Relaxed surfaces of AlB2 (P6/mmm)

Miller indices refer to the conventional cell with roughly a = 3.0 Å, c = 3.3 Å. A slab's termination, or an adsorbate's site, needn't be the most stable one. Unless it was free, the lattice is the bulk crystal's, which may come from another functional.

A (0001) slab (6 Al and 12 B atoms), relaxed in r2SCAN:
18
Lattice="2.9934 0 0 0 5.1847 0 0 0 23.7263" pbc="T T F"
Al 0 0 7.088
B 0 1.725 8.614
B 0 3.46 8.614
B 1.497 0.871 8.68
B 1.497 4.314 8.68
Al 1.497 2.592 10.132
Al 0 0 10.233
B 1.497 0.865 11.873
B 0 1.728 11.853
B 0 3.457 11.853
B 1.497 4.32 11.873
Al 1.497 2.592 13.494
Al 0 0 13.595
B 0 1.721 15.046
B 0 3.463 15.046
B 1.497 0.867 15.112
B 1.497 4.317 15.112
Al 1.497 2.592 16.638

A (0001) slab with H added as an adsorbate (24 Al, 48 B and 1 H atoms), relaxed in r2SCAN with the first 44 atoms held:
73
Lattice="5.9867 5.1847 0 -5.9867 5.1847 0 0 0 23.7263" pbc="T T F"
Al 0 0 5.838
Al -2.993 5.185 5.838
Al 0 5.185 5.838
Al 2.993 5.185 5.838
B 0 1.725 7.364
B -2.993 3.46 7.364
B 0 3.46 7.364
B 2.993 3.46 7.364
B -4.49 4.314 7.43
B -1.497 4.314 7.43
B 1.497 4.314 7.43
B 4.49 4.314 7.43
B -4.49 6.056 7.43
B -1.497 6.056 7.43
B 1.497 6.056 7.43
B 4.49 6.056 7.43
B -2.993 6.91 7.364
B 0 6.91 7.364
B 2.993 6.91 7.364
B 0 8.644 7.364
Al -1.497 2.592 8.882
Al 1.497 2.592 8.882
Al -1.497 7.777 8.882
Al 1.497 7.777 8.882
Al 0 0 8.983
Al -2.993 5.185 8.983
Al 0 5.185 8.983
Al 2.993 5.185 8.983
B 0 1.728 10.603
B -2.993 3.457 10.603
B 0 3.457 10.603
B 2.993 3.457 10.603
B -4.49 4.32 10.623
B -1.497 4.32 10.623
B 1.497 4.32 10.623
B 4.49 4.32 10.623
B -4.49 6.049 10.623
B -1.497 6.049 10.623
B 1.497 6.049 10.623
B 4.49 6.049 10.623
B -2.993 6.912 10.603
B 0 6.912 10.603
B 2.993 6.912 10.603
B 0 8.642 10.603
Al 1.497 2.593 12.238
Al 1.497 7.777 12.224
Al -0.007 0.009 12.345
Al -1.498 2.592 12.255
Al -2.987 5.194 12.345
Al -0.007 5.176 12.345
Al 3 5.176 12.345
Al -1.496 7.777 12.255
B -0.01 1.72 13.846
B -3 3.466 13.754
B -0.01 3.466 13.847
B 3.004 3.466 13.847
B -4.49 4.315 13.845
B 1.497 6.055 13.844
B -2.983 6.905 13.846
B 0.007 6.904 13.754
B 2.986 6.904 13.754
B 0.007 8.65 13.754
B -1.508 4.319 13.869
B 1.497 4.324 13.862
B 4.501 4.319 13.869
B -4.49 6.046 13.861
B -1.486 6.051 13.869
B 4.479 6.051 13.869
Al 1.497 2.593 15.261
Al -1.73 2.593 15.437
Al -1.263 7.778 15.437
Al 1.497 7.777 15.394
H 1.497 2.591 16.831

A (0001) slab with H added as an adsorbate (24 Al, 48 B and 1 H atoms), relaxed in r2SCAN with the first 44 atoms held:
73
Lattice="5.9867 5.1847 0 -5.9867 5.1847 0 0 0 23.7263" pbc="T T F"
Al 0 0 5.838
Al -2.993 5.185 5.838
Al 0 5.185 5.838
Al 2.993 5.185 5.838
B 0 1.725 7.364
B -2.993 3.46 7.364
B 0 3.46 7.364
B 2.993 3.46 7.364
B -4.49 4.314 7.43
B -1.497 4.314 7.43
B 1.497 4.314 7.43
B 4.49 4.314 7.43
B -4.49 6.056 7.43
B -1.497 6.056 7.43
B 1.497 6.056 7.43
B 4.49 6.056 7.43
B -2.993 6.91 7.364
B 0 6.91 7.364
B 2.993 6.91 7.364
B 0 8.644 7.364
Al -1.497 2.592 8.882
Al 1.497 2.592 8.882
Al -1.497 7.777 8.882
Al 1.497 7.777 8.882
Al 0 0 8.983
Al -2.993 5.185 8.983
Al 0 5.185 8.983
Al 2.993 5.185 8.983
B 0 1.728 10.603
B -2.993 3.457 10.603
B 0 3.457 10.603
B 2.993 3.457 10.603
B -4.49 4.32 10.623
B -1.497 4.32 10.623
B 1.497 4.32 10.623
B 4.49 4.32 10.623
B -4.49 6.049 10.623
B -1.497 6.049 10.623
B 1.497 6.049 10.623
B 4.49 6.049 10.623
B -2.993 6.912 10.603
B 0 6.912 10.603
B 2.993 6.912 10.603
B 0 8.642 10.603
Al -1.501 2.592 12.228
Al 1.501 2.592 12.228
Al -2.993 5.185 12.343
Al 2.993 5.185 12.343
Al -1.493 7.777 12.26
Al 1.493 7.777 12.26
Al 0 5.202 12.366
Al 0 10.352 12.366
B 0 1.725 13.771
B -2.992 3.465 13.768
B 0 3.46 13.771
B 2.992 3.465 13.768
B -2.995 6.904 13.768
B 2.995 6.904 13.768
B -4.486 4.314 13.876
B -1.495 4.316 13.868
B 1.495 4.316 13.868
B 4.486 4.314 13.876
B -4.492 6.053 13.868
B -1.5 6.056 13.876
B 1.5 6.056 13.876
B 4.492 6.053 13.868
B 0 6.908 13.867
B 0 8.646 13.867
Al -1.497 2.592 15.351
Al 1.497 2.592 15.351
Al -1.648 7.777 15.441
Al 1.648 7.777 15.441
H 0 2.592 16.402

A (0001) slab with S added as an adsorbate (24 Al, 48 B and 1 S atoms), relaxed in r2SCAN with the first 44 atoms held:
73
Lattice="5.9867 5.1847 0 -5.9867 5.1847 0 0 0 23.7263" pbc="T T F"
Al 0 0 5.838
Al -2.993 5.185 5.838
Al 0 5.185 5.838
Al 2.993 5.185 5.838
B 0 1.725 7.364
B -2.993 3.46 7.364
B 0 3.46 7.364
B 2.993 3.46 7.364
B -4.49 4.314 7.43
B -1.497 4.314 7.43
B 1.497 4.314 7.43
B 4.49 4.314 7.43
B -4.49 6.056 7.43
B -1.497 6.056 7.43
B 1.497 6.056 7.43
B 4.49 6.056 7.43
B -2.993 6.91 7.364
B 0 6.91 7.364
B 2.993 6.91 7.364
B 0 8.644 7.364
Al -1.497 2.592 8.882
Al 1.497 2.592 8.882
Al -1.497 7.777 8.882
Al 1.497 7.777 8.882
Al 0 0 8.983
Al -2.993 5.185 8.983
Al 0 5.185 8.983
Al 2.993 5.185 8.983
B 0 1.728 10.603
B -2.993 3.457 10.603
B 0 3.457 10.603
B 2.993 3.457 10.603
B -4.49 4.32 10.623
B -1.497 4.32 10.623
B 1.497 4.32 10.623
B 4.49 4.32 10.623
B -4.49 6.049 10.623
B -1.497 6.049 10.623
B 1.497 6.049 10.623
B 4.49 6.049 10.623
B -2.993 6.912 10.603
B 0 6.912 10.603
B 2.993 6.912 10.603
B 0 8.642 10.603
Al -1.503 2.592 12.247
Al 1.495 2.592 12.213
Al -1.495 7.777 12.213
Al 1.503 7.777 12.247
Al -2.993 5.173 12.307
Al 2.993 5.196 12.307
Al 0 0 12.355
Al 0 5.185 12.355
B 2.993 3.467 13.72
B -2.993 6.903 13.72
B -2.993 3.468 13.756
B 1.5 4.326 13.847
B 4.487 4.326 13.847
B -4.487 6.043 13.847
B -1.5 6.043 13.847
B 2.993 6.901 13.756
B 0.006 1.715 13.881
B 0.006 3.469 13.881
B -4.486 4.322 13.869
B -1.501 4.322 13.869
B 1.501 6.048 13.869
B 4.486 6.048 13.869
B -0.006 6.9 13.881
B -0.006 8.654 13.881
Al 1.608 2.592 15.262
Al -1.608 7.777 15.262
Al -1.649 2.592 15.371
Al 1.649 7.777 15.371
S 2.993 2.592 17

A (0001) slab (24 Al and 48 B atoms), relaxed in r2SCAN with the first 44 atoms held:
72
Lattice="5.9867 5.1847 0 -5.9867 5.1847 0 0 0 23.7263" pbc="T T F"
Al 0 0 5.838
Al -2.993 5.185 5.838
Al 0 5.185 5.838
Al 2.993 5.185 5.838
B 0 1.725 7.364
B -2.993 3.46 7.364
B 0 3.46 7.364
B 2.993 3.46 7.364
B -4.49 4.314 7.43
B -1.497 4.314 7.43
B 1.497 4.314 7.43
B 4.49 4.314 7.43
B -4.49 6.056 7.43
B -1.497 6.056 7.43
B 1.497 6.056 7.43
B 4.49 6.056 7.43
B -2.993 6.91 7.364
B 0 6.91 7.364
B 2.993 6.91 7.364
B 0 8.644 7.364
Al -1.497 2.592 8.882
Al 1.497 2.592 8.882
Al -1.497 7.777 8.882
Al 1.497 7.777 8.882
Al 0 0 8.983
Al -2.993 5.185 8.983
Al 0 5.185 8.983
Al 2.993 5.185 8.983
B 0 1.728 10.603
B -2.993 3.457 10.603
B 0 3.457 10.603
B 2.993 3.457 10.603
B -4.49 4.32 10.623
B -1.497 4.32 10.623
B 1.497 4.32 10.623
B 4.49 4.32 10.623
B -4.49 6.049 10.623
B -1.497 6.049 10.623
B 1.497 6.049 10.623
B 4.49 6.049 10.623
B -2.993 6.912 10.603
B 0 6.912 10.603
B 2.993 6.912 10.603
B 0 8.642 10.603
Al -1.497 2.592 12.246
Al 1.496 2.592 12.245
Al -1.496 7.777 12.245
Al 1.497 7.777 12.246
Al 0 0 12.35
Al -2.993 5.185 12.349
Al 0 5.185 12.35
Al 2.993 5.184 12.349
B 0 1.72 13.795
B -2.993 3.464 13.796
B 0 3.464 13.795
B 2.993 3.463 13.794
B -2.993 6.906 13.794
B 0 6.905 13.795
B 2.993 6.905 13.796
B 0 8.649 13.795
B -4.49 4.317 13.863
B -1.497 4.317 13.863
B 1.496 4.317 13.863
B 4.49 4.317 13.863
B -4.49 6.053 13.863
B -1.496 6.053 13.863
B 1.497 6.052 13.863
B 4.49 6.052 13.863
Al -1.486 2.592 15.395
Al 1.501 2.592 15.392
Al -1.501 7.777 15.392
Al 1.486 7.777 15.395
